Relaxed structures from a DFT study of Ge on Ga's site at the threading edge (a-type) dislocation in GaN (P63mc)

They can include metastable forms and reference structures, such as a clean host or a free molecule. Learned potentials proposed many of the starting structures, and made any amorphous part.

The defect in the dipole's cell (Ga339GeN340, charge +1), relaxed in r2SCAN:
680
Lattice="27.1054 0 -0.0001 1.511 27.6512 -0.0001 0 0 10.3674" pbc="T T T"
Ga 7.866 4.753 -0.001
Ga 17.972 9.805 0.002
Ga 21.074 9.77 0.002
Ga 24.166 9.848 0.001
Ga 14.909 9.944 0.001
Ga 11.894 10.131 -0.001
Ga 19.518 12.539 0.005
Ga 22.58 12.561 0.003
Ga 16.495 12.692 0.003
Ga 25.59 12.762 0
Ga 13.499 12.896 0.001
Ga 10.525 13.124 -0.001
Ga 21.037 15.25 0.002
Ga 18.052 15.419 0.005
Ga 24.022 15.461 0.001
Ga 15.076 15.664 0.004
Ga 26.982 15.767 0
Ga 12.078 15.864 0.003
Ga 2.896 15.974 0
Ga 9.045 16.015 0.001
Ga 5.968 16.056 -0.001
Ga 16.727 18.417 0.009
Ga 25.33 18.479 0.005
Ga 13.698 18.606 0.006
Ga 1.271 18.685 0.002
Ga 10.622 18.748 0.003
Ga 4.377 18.796 0.001
Ga 7.506 18.816 0.001
Ga 15.57 21.292 0.001
Ga 12.337 21.449 0.001
Ga 9.117 21.543 0
Ga 5.892 21.558 -0.001
Ga 21.036 23.703 0.006
Ga 17.521 23.899 0.003
Ga 24.551 23.921 0.004
Ga 14.14 24.08 0.002
Ga 27.951 24.104 0
Ga 4.198 24.244 -0.001
Ga 10.806 24.228 0
Ga 7.506 24.285 -0.001
Ga 19.345 26.495 0
Ga 22.721 26.498 0
Ga 15.939 26.663 0.002
Ga 26.142 26.669 0.001
Ga 2.444 26.844 0
Ga 12.552 26.84 0.001
N 5.211 7.796 1.948
N 6.78 7.807 1.949
N 17.976 9.817 1.947
N 21.076 9.78 1.946
N 24.169 9.86 1.944
N 14.907 9.959 1.948
N 11.878 10.147 1.944
N 27.209 10.055 1.941
N 3.034 10.378 1.922
N 8.943 10.42 1.922
N 5.987 10.651 1.898
N 19.525 12.562 1.94
N 22.57 12.583 1.938
N 16.506 12.713 1.944
N 25.579 12.776 1.939
N 13.51 12.919 1.946
N 1.433 13.07 1.936
N 10.533 13.138 1.938
N 4.436 13.295 1.928
N 7.526 13.316 1.928
N 21.03 15.295 1.924
N 18.057 15.446 1.939
N 24.018 15.471 1.933
N 15.086 15.688 1.948
N 26.969 15.786 1.941
N 12.09 15.883 1.945
N 2.883 15.992 1.938
N 9.058 16.034 1.94
N 5.968 16.071 1.939
N 22.478 18.109 1.914
N 19.577 18.156 1.941
N 16.696 18.438 1.947
N 25.355 18.5 1.942
N 13.688 18.624 1.949
N 1.28 18.698 1.943
N 4.38 18.803 1.944
N 7.509 18.822 1.945
N 10.624 18.759 1.947
N 23.441 21.174 1.935
N 26.575 21.345 1.948
N 19.52 1.529 1.964
N 16.193 1.585 1.965
N 22.856 1.573 1.964
N 12.82 1.742 1.964
N 26.249 1.725 1.963
N 2.559 1.909 1.966
N 9.423 1.923 1.966
N 5.995 2.086 1.972
N 17.881 4.277 1.959
N 21.163 4.263 1.958
N 24.471 4.334 1.959
N 14.586 4.37 1.96
N 0.73 4.494 1.961
N 11.243 4.534 1.963
N 4.168 4.707 1.97
N 7.818 4.725 1.971
N 19.523 7.009 1.953
N 22.732 7.03 1.953
N 16.322 7.075 1.954
N 25.954 7.144 1.953
N 13.121 7.214 1.955
N 2.092 7.361 1.95
N 9.893 7.413 1.952
N 18.651 21.098 1.969
N 15.509 21.297 1.954
N 12.322 21.448 1.954
N 2.675 21.484 1.951
N 9.116 21.538 1.953
N 5.898 21.552 1.952
N 21.029 23.628 1.985
N 17.525 23.862 1.971
N 24.554 23.897 1.97
N 14.141 24.058 1.964
N 27.954 24.082 1.961
N 4.197 24.223 1.96
N 10.81 24.21 1.961
N 7.507 24.268 1.96
N 19.351 26.455 1.972
N 22.712 26.457 1.971
N 15.945 26.628 1.967
N 26.139 26.635 1.965
N 2.442 26.813 1.963
N 12.557 26.812 1.964
N 5.831 26.967 1.965
N 9.181 26.967 1.966
Ge 19.965 19.916 2.498
Ga 22.227 19.895 2.536
Ga 17.849 0.675 2.591
Ga 21.192 0.675 2.591
Ga 14.472 0.825 2.592
Ga 24.586 0.826 2.592
Ga 0.889 1.001 2.592
Ga 11.084 1.004 2.593
Ga 4.308 1.171 2.59
Ga 7.68 1.173 2.59
Ga 16.216 3.438 2.591
Ga 19.519 3.381 2.591
Ga 22.83 3.423 2.59
Ga 12.881 3.587 2.591
Ga 26.186 3.565 2.591
Ga 2.483 3.751 2.595
Ga 9.498 3.769 2.595
Ga 5.995 3.966 2.595
Ga 17.907 6.122 2.592
Ga 21.134 6.106 2.591
Ga 14.684 6.216 2.591
Ga 24.374 6.176 2.59
Ga 0.529 6.332 2.589
Ga 11.448 6.377 2.589
Ga 3.819 6.531 2.59
Ga 8.174 6.553 2.591
Ga 19.518 8.846 2.595
Ga 16.4 8.915 2.595
Ga 22.65 8.866 2.594
Ga 25.757 8.979 2.594
Ga 13.323 9.058 2.595
Ga 1.701 9.186 2.594
Ga 10.29 9.246 2.595
Ga 4.611 9.553 2.587
Ga 7.377 9.57 2.587
Ga 17.977 11.645 2.597
Ga 21.056 11.604 2.596
Ga 24.132 11.687 2.594
Ga 14.945 11.8 2.595
Ga 27.153 11.894 2.591
Ga 11.945 11.997 2.592
Ga 3.007 12.197 2.589
Ga 8.972 12.24 2.59
Ga 5.987 12.407 2.589
Ga 19.508 14.369 2.599
Ga 22.575 14.391 2.594
Ga 16.5 14.541 2.595
Ga 25.585 14.602 2.591
Ga 13.522 14.764 2.593
Ga 1.438 14.898 2.59
Ga 10.528 14.969 2.592
Ga 4.446 15.098 2.592
Ga 7.506 15.12 2.592
Ga 21.041 17.066 2.593
Ga 18.044 17.248 2.604
Ga 24.024 17.276 2.591
Ga 15.122 17.528 2.597
Ga 26.939 17.619 2.592
Ga 12.112 17.718 2.593
Ga 2.861 17.814 2.592
Ga 5.951 17.891 2.591
Ga 9.051 17.856 2.592
Ga 16.97 20.247 2.604
Ga 25.093 20.317 2.589
Ga 13.858 20.454 2.59
Ga 28.224 20.52 2.587
Ga 4.307 20.629 2.588
Ga 10.691 20.589 2.59
Ga 7.504 20.651 2.589
Ga 19.172 22.937 2.605
Ga 22.911 22.946 2.599
Ga 15.759 23.12 2.593
Ga 26.322 23.162 2.588
Ga 2.564 23.313 2.588
Ga 12.431 23.28 2.59
Ga 5.865 23.385 2.589
Ga 9.143 23.372 2.589
Ga 21.033 25.552 2.592
Ga 17.601 25.715 2.592
Ga 24.474 25.735 2.592
Ga 14.205 25.896 2.592
Ga 27.887 25.915 2.591
Ga 4.168 26.064 2.59
Ga 7.506 26.112 2.59
Ga 10.836 26.053 2.591
N 17.911 6.127 4.545
N 21.127 6.113 4.544
N 14.71 6.216 4.543
N 24.348 6.181 4.543
N 0.447 6.323 4.539
N 11.534 6.364 4.54
N 3.561 6.49 4.519
N 8.437 6.51 4.52
N 19.515 8.843 4.539
N 16.402 8.906 4.538
N 22.643 8.863 4.537
N 13.341 9.042 4.537
N 25.741 8.969 4.534
N 1.662 9.167 4.529
N 10.333 9.223 4.531
N 4.538 9.539 4.499
N 7.453 9.555 4.5
N 17.967 11.632 4.535
N 21.055 11.595 4.534
N 24.138 11.675 4.532
N 14.938 11.784 4.536
N 27.157 11.882 4.531
N 11.942 11.978 4.535
N 3.003 12.193 4.521
N 8.978 12.235 4.522
N 5.988 12.372 4.509
N 19.498 14.35 4.529
N 22.584 14.373 4.525
N 16.493 14.529 4.534
N 25.588 14.598 4.529
N 13.516 14.747 4.538
N 1.442 14.89 4.529
N 10.522 14.959 4.533
N 4.451 15.083 4.526
N 7.499 15.104 4.527
N 21.03 17.016 4.504
N 18.077 17.245 4.526
N 23.985 17.29 4.519
N 15.147 17.519 4.542
N 26.916 17.612 4.535
N 12.119 17.709 4.54
N 2.853 17.807 4.535
N 9.048 17.848 4.537
N 5.947 17.886 4.535
N 20.229 19.856 4.487
N 21.804 19.865 4.525
N 24.925 20.305 4.543
N 13.906 20.451 4.55
N 28.172 20.521 4.545
N 4.291 20.634 4.544
N 10.704 20.59 4.547
N 7.502 20.655 4.544
N 17.846 0.695 4.559
N 21.195 0.696 4.558
N 14.472 0.848 4.556
N 24.584 0.852 4.555
N 0.886 1.029 4.556
N 11.086 1.027 4.557
N 4.312 1.204 4.561
N 7.676 1.203 4.561
N 19.519 3.395 4.552
N 22.828 3.441 4.551
N 16.217 3.453 4.552
N 12.889 3.601 4.552
N 26.176 3.584 4.551
N 2.469 3.765 4.559
N 9.513 3.779 4.559
N 5.995 4.026 4.572
N 17.129 20.248 4.553
N 19.207 22.932 4.57
N 22.857 22.958 4.568
N 15.784 23.127 4.561
N 26.295 23.17 4.556
N 2.553 23.33 4.552
N 12.44 23.292 4.554
N 5.861 23.4 4.55
N 9.145 23.386 4.551
N 21.031 25.574 4.568
N 17.605 25.736 4.559
N 24.466 25.755 4.559
N 14.209 25.917 4.557
N 27.881 25.939 4.555
N 4.169 26.09 4.556
N 7.505 26.133 4.555
N 10.834 26.076 4.557
Ga 4.884 7.714 5.083
Ga 7.11 7.73 5.085
Ga 16.188 1.614 5.182
Ga 19.52 1.555 5.182
Ga 22.86 1.605 5.182
Ga 12.819 1.769 5.182
Ga 26.249 1.755 5.182
Ga 2.556 1.935 5.182
Ga 9.426 1.947 5.182
Ga 5.995 2.122 5.179
Ga 17.881 4.293 5.181
Ga 21.162 4.28 5.18
Ga 14.591 4.386 5.179
Ga 24.466 4.354 5.179
Ga 0.711 4.509 5.176
Ga 11.262 4.545 5.176
Ga 4.122 4.735 5.182
Ga 7.866 4.753 5.183
Ga 19.521 7.012 5.181
Ga 22.72 7.034 5.18
Ga 16.333 7.075 5.181
Ga 25.911 7.145 5.178
Ga 13.166 7.21 5.178
Ga 1.946 7.351 5.177
Ga 10.042 7.401 5.178
Ga 17.972 9.805 5.186
Ga 21.074 9.77 5.186
Ga 24.165 9.849 5.185
Ga 14.909 9.944 5.184
Ga 27.195 10.044 5.183
Ga 11.894 10.131 5.183
Ga 3.013 10.375 5.177
Ga 8.968 10.416 5.177
Ga 5.989 10.574 5.165
Ga 19.517 12.539 5.19
Ga 22.579 12.562 5.188
Ga 16.494 12.691 5.187
Ga 25.589 12.763 5.184
Ga 13.499 12.896 5.185
Ga 1.444 13.057 5.181
Ga 10.525 13.124 5.183
Ga 4.451 13.266 5.18
Ga 7.513 13.286 5.181
Ga 21.036 15.249 5.194
Ga 18.048 15.415 5.194
Ga 24.02 15.461 5.187
Ga 15.075 15.662 5.189
Ga 26.981 15.767 5.184
Ga 12.077 15.863 5.187
Ga 2.895 15.974 5.184
Ga 9.045 16.015 5.185
Ga 5.968 16.056 5.183
Ga 19.635 18.078 5.195
Ga 22.415 18.1 5.197
Ga 16.722 18.413 5.203
Ga 25.328 18.477 5.191
Ga 13.696 18.606 5.191
Ga 1.27 18.684 5.187
Ga 10.621 18.748 5.187
Ga 4.376 18.796 5.185
Ga 7.505 18.816 5.185
Ga 18.814 21.124 5.192
Ga 23.221 21.148 5.192
Ga 15.564 21.291 5.191
Ga 26.502 21.337 5.185
Ga 12.335 21.449 5.185
Ga 2.654 21.49 5.183
Ga 9.116 21.543 5.184
Ga 5.891 21.558 5.183
Ga 21.035 23.705 5.199
Ga 17.519 23.903 5.195
Ga 24.552 23.922 5.192
Ga 14.139 24.08 5.187
Ga 27.951 24.104 5.185
Ga 4.197 24.244 5.183
Ga 10.806 24.228 5.184
Ga 7.505 24.285 5.183
Ga 19.345 26.496 5.185
Ga 22.721 26.498 5.185
Ga 15.938 26.663 5.186
Ga 26.142 26.669 5.186
Ga 2.444 26.844 5.184
Ga 12.552 26.84 5.184
Ga 5.835 26.994 5.182
Ga 9.175 26.993 5.182
N 19.52 1.531 7.147
N 16.192 1.587 7.148
N 22.856 1.574 7.148
N 12.819 1.745 7.148
N 26.249 1.725 7.147
N 2.559 1.909 7.149
N 17.881 4.278 7.142
N 21.164 4.264 7.142
N 24.472 4.335 7.143
N 14.586 4.371 7.144
N 0.73 4.494 7.145
N 11.243 4.535 7.146
N 19.523 7.01 7.137
N 22.733 7.031 7.136
N 16.322 7.075 7.137
N 25.954 7.144 7.136
N 13.12 7.214 7.138
N 2.092 7.361 7.134
N 9.892 7.413 7.135
N 5.211 7.796 7.132
N 6.78 7.807 7.133
N 17.976 9.817 7.131
N 21.077 9.78 7.129
N 24.169 9.859 7.128
N 14.906 9.957 7.131
N 11.878 10.147 7.128
N 27.21 10.055 7.125
N 3.034 10.377 7.105
N 8.943 10.42 7.106
N 5.987 10.651 7.082
N 19.525 12.562 7.124
N 22.571 12.583 7.122
N 16.504 12.709 7.128
N 25.58 12.777 7.123
N 13.509 12.918 7.129
N 1.434 13.069 7.119
N 10.533 13.138 7.121
N 4.436 13.295 7.111
N 7.526 13.316 7.112
N 21.035 15.296 7.113
N 18.048 15.435 7.125
N 24.02 15.474 7.118
N 15.084 15.688 7.132
N 26.971 15.785 7.125
N 12.088 15.882 7.128
N 2.884 15.992 7.122
N 9.057 16.034 7.124
N 5.969 16.071 7.122
N 19.573 18.118 7.1
N 22.484 18.13 7.103
N 16.694 18.442 7.138
N 25.361 18.499 7.125
N 13.685 18.623 7.133
N 1.282 18.697 7.127
N 4.381 18.803 7.128
N 7.509 18.822 7.129
N 10.623 18.759 7.131
N 18.593 21.151 7.117
N 23.458 21.173 7.117
N 15.494 21.3 7.141
N 26.576 21.343 7.134
N 12.317 21.448 7.138
N 2.676 21.484 7.135
N 9.114 21.538 7.137
N 5.897 21.552 7.136
N 14.138 24.062 7.147
N 27.954 24.081 7.145
N 4.197 24.223 7.143
N 10.809 24.21 7.145
N 7.507 24.268 7.144
N 26.139 26.636 7.149
N 2.442 26.813 7.147
N 12.555 26.813 7.148
N 5.831 26.967 7.149
N 9.18 26.967 7.149
N 9.422 1.924 7.15
N 5.995 2.086 7.156
N 4.168 4.707 7.154
N 7.818 4.726 7.155
N 21.028 23.638 7.172
N 17.516 23.883 7.158
N 24.555 23.9 7.155
N 19.35 26.46 7.156
N 22.713 26.46 7.155
N 15.942 26.635 7.15
Ga 19.919 19.94 7.689
Ga 22.146 19.95 7.695
Ga 17.849 0.677 7.775
Ga 21.192 0.676 7.775
Ga 14.471 0.829 7.776
Ga 24.586 0.826 7.775
Ga 0.889 1.001 7.776
Ga 11.084 1.005 7.776
Ga 4.308 1.171 7.773
Ga 7.68 1.173 7.774
Ga 16.216 3.439 7.774
Ga 19.52 3.382 7.774
Ga 22.831 3.424 7.774
Ga 12.88 3.589 7.775
Ga 26.186 3.566 7.774
Ga 2.483 3.751 7.778
Ga 9.498 3.769 7.778
Ga 5.995 3.967 7.779
Ga 17.907 6.123 7.775
Ga 21.134 6.107 7.775
Ga 14.684 6.217 7.774
Ga 24.374 6.176 7.774
Ga 0.529 6.332 7.772
Ga 11.448 6.377 7.773
Ga 3.819 6.531 7.773
Ga 8.174 6.553 7.775
Ga 19.518 8.847 7.778
Ga 16.4 8.915 7.779
Ga 22.65 8.867 7.778
Ga 25.758 8.979 7.778
Ga 13.322 9.057 7.778
Ga 1.701 9.186 7.778
Ga 10.29 9.246 7.778
Ga 4.611 9.553 7.77
Ga 7.377 9.57 7.77
Ga 17.977 11.646 7.78
Ga 21.057 11.605 7.779
Ga 24.132 11.688 7.777
Ga 14.943 11.798 7.779
Ga 27.153 11.895 7.774
Ga 11.944 11.997 7.776
Ga 3.007 12.197 7.773
Ga 8.972 12.24 7.774
Ga 5.987 12.406 7.773
Ga 19.509 14.372 7.781
Ga 22.576 14.394 7.778
Ga 16.496 14.537 7.78
Ga 25.585 14.604 7.774
Ga 13.521 14.764 7.777
Ga 1.439 14.898 7.774
Ga 10.527 14.969 7.775
Ga 4.446 15.098 7.775
Ga 7.506 15.12 7.776
Ga 21.035 17.086 7.766
Ga 18.055 17.248 7.779
Ga 24.019 17.286 7.773
Ga 15.124 17.53 7.781
Ga 26.94 17.618 7.776
Ga 12.111 17.718 7.777
Ga 2.862 17.813 7.776
Ga 5.951 17.891 7.775
Ga 9.05 17.856 7.776
Ga 16.98 20.264 7.779
Ga 25.084 20.314 7.773
Ga 13.854 20.454 7.774
Ga 28.224 20.519 7.771
Ga 4.307 20.629 7.772
Ga 10.689 20.589 7.773
Ga 7.503 20.651 7.773
Ga 19.161 22.921 7.778
Ga 22.908 22.939 7.779
Ga 15.758 23.124 7.773
Ga 26.32 23.16 7.771
Ga 2.563 23.313 7.772
Ga 12.43 23.281 7.773
Ga 5.864 23.385 7.772
Ga 9.143 23.373 7.773
Ga 21.031 25.552 7.775
Ga 17.598 25.724 7.777
Ga 24.473 25.736 7.776
Ga 14.204 25.899 7.776
Ga 27.887 25.914 7.775
Ga 4.168 26.064 7.774
Ga 7.505 26.112 7.773
Ga 10.836 26.053 7.774
N 17.846 0.695 9.743
N 21.195 0.697 9.742
N 14.472 0.848 9.74
N 24.584 0.852 9.739
N 0.886 1.029 9.74
N 11.086 1.027 9.741
N 4.312 1.204 9.744
N 7.676 1.203 9.745
N 19.519 3.395 9.736
N 22.828 3.442 9.735
N 16.217 3.453 9.736
N 12.889 3.601 9.736
N 26.176 3.584 9.735
N 2.47 3.765 9.742
N 9.513 3.779 9.743
N 17.911 6.127 9.728
N 21.127 6.113 9.728
N 14.71 6.216 9.727
N 24.348 6.181 9.726
N 0.447 6.323 9.722
N 11.534 6.364 9.724
N 3.561 6.49 9.703
N 8.437 6.51 9.704
N 19.515 8.843 9.722
N 16.402 8.906 9.722
N 22.643 8.863 9.721
N 13.341 9.042 9.72
N 25.741 8.969 9.718
N 1.662 9.167 9.713
N 10.333 9.223 9.715
N 4.538 9.539 9.682
N 7.453 9.555 9.683
N 17.967 11.632 9.719
N 21.055 11.595 9.718
N 24.139 11.674 9.716
N 14.939 11.784 9.721
N 27.157 11.881 9.715
N 11.942 11.979 9.719
N 3.003 12.193 9.704
N 8.979 12.235 9.706
N 5.989 12.372 9.693
N 19.498 14.35 9.712
N 22.587 14.371 9.709
N 16.494 14.53 9.72
N 25.59 14.597 9.713
N 13.517 14.748 9.722
N 1.443 14.89 9.713
N 10.523 14.959 9.717
N 4.452 15.083 9.71
N 7.5 15.104 9.711
N 21.034 17.016 9.689
N 18.087 17.251 9.714
N 23.991 17.287 9.703
N 15.15 17.52 9.726
N 26.919 17.612 9.719
N 12.121 17.709 9.724
N 2.854 17.807 9.719
N 9.049 17.849 9.721
N 5.948 17.886 9.719
N 21.817 19.87 9.748
N 17.142 20.256 9.742
N 24.931 20.307 9.731
N 13.909 20.451 9.736
N 28.175 20.521 9.729
N 4.292 20.634 9.728
N 10.705 20.59 9.731
N 7.502 20.655 9.728
N 15.784 23.129 9.744
N 26.296 23.171 9.739
N 2.553 23.33 9.735
N 12.441 23.292 9.738
N 5.862 23.4 9.734
N 9.145 23.386 9.735
N 17.605 25.737 9.746
N 24.466 25.756 9.743
N 14.209 25.918 9.741
N 27.882 25.94 9.739
N 4.169 26.09 9.739
N 7.505 26.133 9.738
N 10.834 26.076 9.74
N 5.996 4.026 9.755
N 20.251 19.861 9.751
N 19.206 22.932 9.757
N 22.859 22.958 9.751
N 21.031 25.575 9.752
Ga 4.884 7.714 10.267
Ga 7.111 7.73 10.268
Ga 5.99 10.574 10.348
Ga 16.188 1.614 10.366
Ga 19.52 1.555 10.366
Ga 22.86 1.604 10.366
Ga 12.819 1.769 10.366
Ga 26.249 1.755 10.366
Ga 2.556 1.935 10.366
Ga 9.426 1.947 10.366
Ga 5.995 2.122 10.363
Ga 17.881 4.293 10.364
Ga 21.162 4.28 10.364
Ga 14.591 4.386 10.362
Ga 24.466 4.354 10.362
Ga 0.711 4.509 10.36
Ga 11.262 4.545 10.36
Ga 4.122 4.735 10.366
Ga 19.521 7.012 10.365
Ga 22.72 7.034 10.364
Ga 16.333 7.075 10.364
Ga 25.911 7.145 10.361
Ga 13.166 7.21 10.361
Ga 1.946 7.351 10.361
Ga 10.042 7.401 10.362
Ga 27.195 10.044 10.366
Ga 3.013 10.375 10.36
Ga 8.968 10.416 10.361
Ga 1.445 13.057 10.364
Ga 4.452 13.266 10.364
Ga 7.513 13.286 10.364
Ga 19.647 18.098 10.358
Ga 22.422 18.106 10.36
Ga 18.847 21.115 10.355
Ga 23.218 21.142 10.364
Ga 26.504 21.338 10.364
Ga 2.655 21.49 10.366
Ga 5.835 26.994 10.365
Ga 9.175 26.993 10.366
